Relaxed structures: Fm-3m TiN(100) on P213 OsSi(100)

5 cells of TiN(100) on 2 of OsSi(100), with [031] along [011]; the film is strained by +0.2% and +0.2% in the plane and +0.1% along its normal. The learned potential PET-MAD placed the film on the substrate, for up to three pairs of terminations. DFT then relaxed up to 6 Å on each side of the interface, with the rest of the substrate held and the rest of the film rigid, and the same atoms of each slab alone.

The interface (30 N, 40 Os, 40 Si and 30 Ti atoms), relaxed in r2SCAN+rVV10:
140
Lattice="4.7442 4.7442 0 -4.7442 4.7442 0 0 0 48" pbc="T T F"
Os 0.487 1.967 6.612
Si -1.836 2.826 6.576
Os 0.487 6.711 6.612
Si -1.836 7.57 6.576
Si 0.393 4.318 7.225
Si 0.393 9.062 7.225
Os -1.873 5.223 7.459
Os 2.871 5.223 7.459
Si -0.449 1.938 8.842
Os -2.906 2.956 8.788
Os 1.838 2.956 8.788
Si -0.449 6.682 8.842
Si -2.76 5.181 9.671
Si 1.984 5.181 9.671
Os -0.573 4.16 9.846
Os -0.573 8.905 9.846
Os 0.574 1.776 11.044
Os 0.574 6.52 11.044
Si -1.963 2.781 11.209
Si 2.781 2.781 11.209
Si -4.335 4.335 12.027
Si 0.409 4.335 12.027
Os -1.778 5.338 12.212
Os 2.966 5.338 12.212
Os -2.966 2.966 13.396
Os 1.778 2.966 13.396
Si -0.409 1.963 13.581
Si -0.409 6.707 13.581
Si -2.781 5.153 14.399
Si 1.963 5.153 14.399
Os -0.594 4.15 14.584
Os 4.15 4.15 14.584
Os 0.594 1.778 15.768
Os 0.594 6.522 15.768
Si -1.963 2.781 15.953
Si 2.781 2.781 15.953
Si -4.335 4.335 16.771
Si 0.409 4.335 16.771
Os -1.778 5.338 16.956
Os 2.966 5.338 16.956
Os -2.966 2.966 18.14
Os 1.778 2.966 18.14
Si -0.409 1.963 18.326
Si -0.409 6.707 18.326
Si -2.781 5.153 19.143
Si 1.963 5.153 19.143
Os -0.594 4.15 19.328
Os 4.15 4.15 19.328
Os 0.594 1.778 20.513
Os 0.594 6.522 20.513
Si -1.963 2.781 20.698
Si 2.781 2.781 20.698
Si -4.335 4.335 21.515
Si 0.409 4.335 21.515
Os -1.778 5.338 21.7
Os 2.966 5.338 21.7
Os -2.966 2.966 22.885
Os 1.778 2.966 22.885
Si -0.409 1.963 23.07
Si -0.409 6.707 23.07
Si -2.776 5.148 23.897
Si 1.956 5.16 23.891
Os -0.576 4.139 24.057
Os 4.151 4.163 24.058
Os 0.563 6.536 25.241
Os 0.608 1.782 25.257
Si -1.93 7.51 25.446
Si -2.016 2.845 25.466
Si 0.47 4.312 26.254
Si 0.376 9.085 26.28
Os -1.769 5.283 26.373
Os 2.927 5.38 26.369
Os 1.895 2.832 27.65
Os 1.684 7.683 27.701
Si -0.337 1.907 27.829
Si -0.531 6.725 28.049
Si 1.663 5.324 28.413
Si -2.809 5.187 28.575
Os -0.487 4.162 28.655
Os 3.964 4.579 28.917
Ti -1.937 2.239 30.453
N -0.073 3.205 30.749
Ti 0.928 1.284 30.82
Ti 1.824 4.091 30.765
Ti -1.085 5.134 30.891
N 3.781 5.051 30.894
Ti 0.047 7.855 30.939
N -2.88 4.058 31.03
N 0.96 6.05 30.974
N -1.931 6.981 30.996
N 0.907 1.282 32.944
N 1.857 4.126 32.93
Ti 3.759 5.104 32.933
N -1.921 2.225 32.972
Ti -0.064 3.168 32.997
Ti -2.874 4.127 33.016
N -0.978 5.08 32.984
Ti 0.966 5.998 32.998
Ti -1.962 7.002 33.01
N -0.037 7.924 32.992
Ti 0.911 1.287 35.09
Ti -1.923 2.233 35.117
N -0.035 3.18 35.098
N -2.879 4.124 35.134
Ti 1.858 4.135 35.098
Ti -0.984 5.071 35.096
N 3.762 5.079 35.086
N 0.918 6.028 35.123
N -1.931 6.978 35.127
Ti -0.028 7.92 35.099
N 0.918 1.281 37.203
N -1.928 2.23 37.203
Ti -0.033 3.18 37.233
Ti -2.879 4.129 37.233
N 1.867 4.127 37.203
N -0.979 5.076 37.203
Ti 3.763 5.078 37.233
Ti 0.916 6.027 37.233
Ti -1.931 6.976 37.233
N -0.031 7.923 37.203
Ti 0.916 1.281 39.311
Ti -1.93 2.23 39.311
N -0.03 3.178 39.331
N -2.877 4.127 39.331
Ti 1.865 4.128 39.311
Ti -0.981 5.076 39.311
N 3.765 5.076 39.331
N 0.919 6.025 39.331
N -1.928 6.973 39.331
Ti -0.032 7.923 39.311
Ti -0.031 3.178 41.31
Ti -2.877 4.127 41.31
Ti 3.765 5.076 41.31
Ti 0.918 6.025 41.31
Ti -1.928 6.974 41.31
N 0.919 1.282 41.489
N -1.927 2.231 41.489
N 1.868 4.129 41.489
N -0.979 5.077 41.489
N -0.03 7.924 41.489

The strained slab of Fm-3m TiN(100) alone (30 N and 30 Ti atoms), relaxed in r2SCAN+rVV10:
60
Lattice="4.7442 4.7442 0 -4.7442 4.7442 0 0 0 24" pbc="T T F"
N -0.015 3.19 6.683
N -2.861 4.139 6.683
N 3.781 5.088 6.683
N 0.934 6.037 6.683
N -1.912 6.985 6.683
Ti 0.934 1.292 6.855
Ti -1.913 2.241 6.855
Ti 1.883 4.139 6.855
Ti -0.964 5.088 6.855
Ti -0.015 7.934 6.855
N 0.934 1.293 8.826
N -1.912 2.241 8.826
N 1.883 4.139 8.826
N -0.963 5.088 8.826
N -0.015 7.934 8.826
Ti -0.015 3.19 8.861
Ti -2.861 4.139 8.861
Ti 3.781 5.088 8.861
Ti 0.934 6.037 8.861
Ti -1.912 6.986 8.861
Ti 0.935 1.292 10.915
Ti -1.912 2.241 10.915
Ti 1.884 4.139 10.915
Ti -0.963 5.087 10.915
Ti -0.014 7.934 10.915
N -0.014 3.19 10.972
N -2.861 4.139 10.972
N 3.781 5.088 10.972
N 0.935 6.037 10.972
N -1.912 6.985 10.972
N 0.936 1.292 13.043
N -1.91 2.241 13.043
N 1.885 4.139 13.043
N -0.962 5.087 13.043
N -0.013 7.934 13.043
Ti -0.015 3.192 13.073
Ti -2.862 4.14 13.073
Ti 3.78 5.089 13.073
Ti 0.934 6.038 13.073
Ti -1.913 6.987 13.073
Ti 0.934 1.292 15.151
Ti -1.912 2.241 15.151
N -0.012 3.189 15.171
N -2.859 4.138 15.171
Ti 1.883 4.139 15.151
Ti -0.963 5.088 15.151
N 3.783 5.087 15.171
N 0.936 6.036 15.171
N -1.91 6.985 15.171
Ti -0.015 7.934 15.151
Ti -0.013 3.19 17.15
Ti -2.859 4.138 17.15
Ti 3.782 5.087 17.15
Ti 0.936 6.036 17.15
Ti -1.911 6.985 17.15
N 0.937 1.293 17.329
N -1.91 2.242 17.329
N 1.886 4.14 17.329
N -0.961 5.089 17.329
N -0.012 7.935 17.329
